Relaxed crystal structures

LiHfS2 (R3m), relaxed in r2SCAN:
{"group": "R3m", "cell": {"a": 3.553, "c": 19.604}, "sites": [["Li", "3a", 0, 0, 0], ["Hf", "3a", 0, 0, 0.1688], ["S", "3a", 0, 0, 0.5814], ["S", "3a", 0, 0, 0.7566]]}

LiHfSe2 (P-3m1), relaxed in r2SCAN:
{"group": "P-3m1", "cell": {"a": 3.714, "c": 6.632}, "sites": [["Li", "1a", 0, 0, 0], ["Hf", "1b", 0, 0, 0.5], ["Se", "2d", "1/3", "2/3", 0.2525]]}

Hf2Se3 (Cc), relaxed in r2SCAN:
{"group": "Cc", "cell": {"a": 11.178, "b": 6.45, "c": 13.072, "beta": 106.54}, "sites": [["Hf", "4a", 0, 0.0855, 0], ["Hf", "4a", 0.0779, 0.4153, 0.233], ["Hf", "4a", 0.1675, 0.4184, 0.4998], ["Hf", "4a", 0.3261, 0.087, -0.0018], ["Se", "4a", 0.0393, 0.2396, 0.6267], ["Se", "4a", 0.12, 0.0828, 0.3679], ["Se", "4a", 0.2156, 0.2428, 0.1302], ["Se", "4a", 0.2894, 0.4165, 0.8676], ["Se", "4a", 0.3689, 0.2527, 0.6275], ["Se", "4a", 0.4551, 0.0825, 0.3719]]}

Hf3As2 (Pnma), relaxed in r2SCAN:
{"group": "Pnma", "cell": {"a": 10.502, "b": 3.669, "c": 10.051}, "sites": [["Hf", "4c", 0.0438, 0.25, 0.1257], ["Hf", "4c", 0.2133, 0.25, 0.7958], ["Hf", "4c", 0.3725, 0.25, 0.0694], ["As", "4c", 0.3061, 0.25, 0.5012], ["As", "4c", 0.4687, 0.25, 0.8237]]}
